Relaxed crystal structures

WMnIr6 (P-6m2), relaxed in r2SCAN:
{"group": "P-6m2", "cell": {"a": 5.484, "c": 4.37}, "sites": [["Mn", "1c", "1/3", "2/3", 0], ["W", "1f", "2/3", "1/3", 0.5], ["Ir", "3j", 0.8344, 0.1656, 0], ["Ir", "3k", 0.1678, 0.8322, 0.5]]}

Re3MnIr4 (Pmm2), relaxed in r2SCAN:
{"group": "Pmm2", "cell": {"a": 4.354, "b": 5.437, "c": 4.764}, "sites": [["Mn", "1a", 0, 0, 0], ["Re", "1b", 0, 0.5, -0.0041], ["Ir", "2g", 0, 0.2488, 0.4907], ["Re", "1c", 0.5, 0, 0.3278], ["Re", "1d", 0.5, 0.5, 0.3253], ["Ir", "2h", 0.5, 0.2482, 0.8343]]}

Re3MnIr4 (Pmma), relaxed in r2SCAN:
{"group": "Pmma", "cell": {"a": 4.36, "b": 2.737, "c": 18.988}, "sites": [["Mn", "2e", 0.25, 0, 0.9573], ["Re", "2e", 0.25, 0, 0.2047], ["Re", "2e", 0.25, 0, 0.4586], ["Re", "2e", 0.25, 0, 0.7118], ["Ir", "2f", 0.25, 0.5, 0.0805], ["Ir", "2f", 0.25, 0.5, 0.3313], ["Ir", "2f", 0.25, 0.5, 0.5836], ["Ir", "2f", 0.25, 0.5, 0.8341]]}

W3MnIr4 (P2/m), relaxed in r2SCAN:
{"group": "P2/m", "cell": {"a": 4.429, "b": 5.553, "c": 19.004, "beta": 91.14}, "sites": [["W", "4o", 0.2233, 0.2503, 0.2018], ["W", "4o", 0.2461, 0.2499, 0.4562], ["W", "4o", 0.2676, 0.2505, 0.7104], ["Mn", "4o", 0.2809, 0.2451, 0.9545], ["Ir", "2m", 0.2147, 0, 0.0731], ["Ir", "2m", 0.2352, 0, 0.3275], ["Ir", "2m", 0.2571, 0, 0.5822], ["Ir", "2m", 0.2806, 0, 0.8349], ["Ir", "2n", 0.212, 0.5, 0.0711], ["Ir", "2n", 0.2353, 0.5, 0.3277], ["Ir", "2n", 0.2571, 0.5, 0.5821], ["Ir", "2n", 0.2805, 0.5, 0.8361]]}

Re2MnOsIr4 (Pmma), relaxed in r2SCAN:
{"group": "Pmma", "cell": {"a": 4.351, "b": 2.738, "c": 18.943}, "sites": [["Mn", "2e", 0.25, 0, 0.9572], ["Re", "2e", 0.25, 0, 0.205], ["Os", "2e", 0.25, 0, 0.458], ["Re", "2e", 0.25, 0, 0.7115], ["Ir", "2f", 0.25, 0.5, 0.0804], ["Ir", "2f", 0.25, 0.5, 0.3325], ["Ir", "2f", 0.25, 0.5, 0.5834], ["Ir", "2f", 0.25, 0.5, 0.8338]]}

Re4MnIr5 (Pmma), relaxed in r2SCAN:
{"group": "Pmma", "cell": {"a": 4.362, "b": 2.733, "c": 23.799}, "sites": [["Mn", "2e", 0.25, 0, 0.966], ["Re", "2e", 0.25, 0, 0.1634], ["Re", "2e", 0.25, 0, 0.3659], ["Re", "2e", 0.25, 0, 0.5681], ["Re", "2e", 0.25, 0, 0.7701], ["Ir", "2f", 0.25, 0.5, 0.0643], ["Ir", "2f", 0.25, 0.5, 0.2646], ["Ir", "2f", 0.25, 0.5, 0.4662], ["Ir", "2f", 0.25, 0.5, 0.6676], ["Ir", "2f", 0.25, 0.5, 0.8677]]}

TaMnIr2 (P4/mmm), relaxed in r2SCAN:
{"group": "P4/mmm", "cell": {"a": 2.882, "c": 7.22}, "sites": [["Mn", "1a", 0, 0, 0], ["Ta", "1b", 0, 0, 0.5], ["Ir", "2h", 0.5, 0.5, 0.2433]]}

ReMnIr2 (P4/mmm), relaxed in r2SCAN:
{"group": "P4/mmm", "cell": {"a": 2.75, "c": 7.503}, "sites": [["Mn", "1a", 0, 0, 0], ["Re", "1b", 0, 0, 0.5], ["Ir", "2h", 0.5, 0.5, 0.253]]}

WMnIr2 (P4/mmm), relaxed in r2SCAN:
{"group": "P4/mmm", "cell": {"a": 2.794, "c": 7.397}, "sites": [["Mn", "1a", 0, 0, 0], ["W", "1b", 0, 0, 0.5], ["Ir", "2h", 0.5, 0.5, 0.248]]}

WMnIr2 (Pmma), relaxed in r2SCAN:
{"group": "Pmma", "cell": {"a": 4.397, "b": 2.789, "c": 9.36}, "sites": [["Mn", "2e", 0.25, 0, 0.9096], ["W", "2e", 0.25, 0, 0.4105], ["Ir", "2f", 0.25, 0.5, 0.1539], ["Ir", "2f", 0.25, 0.5, 0.6648]]}

WMnIr2 (P4/mmm), relaxed in r2SCAN:
{"group": "P4/mmm", "cell": {"a": 2.774, "c": 14.92}, "sites": [["Mn", "2g", 0, 0, 0.119], ["W", "2g", 0, 0, 0.3692], ["Ir", "1c", 0.5, 0.5, 0], ["Ir", "2h", 0.5, 0.5, 0.2442], ["Ir", "1d", 0.5, 0.5, 0.5]]}
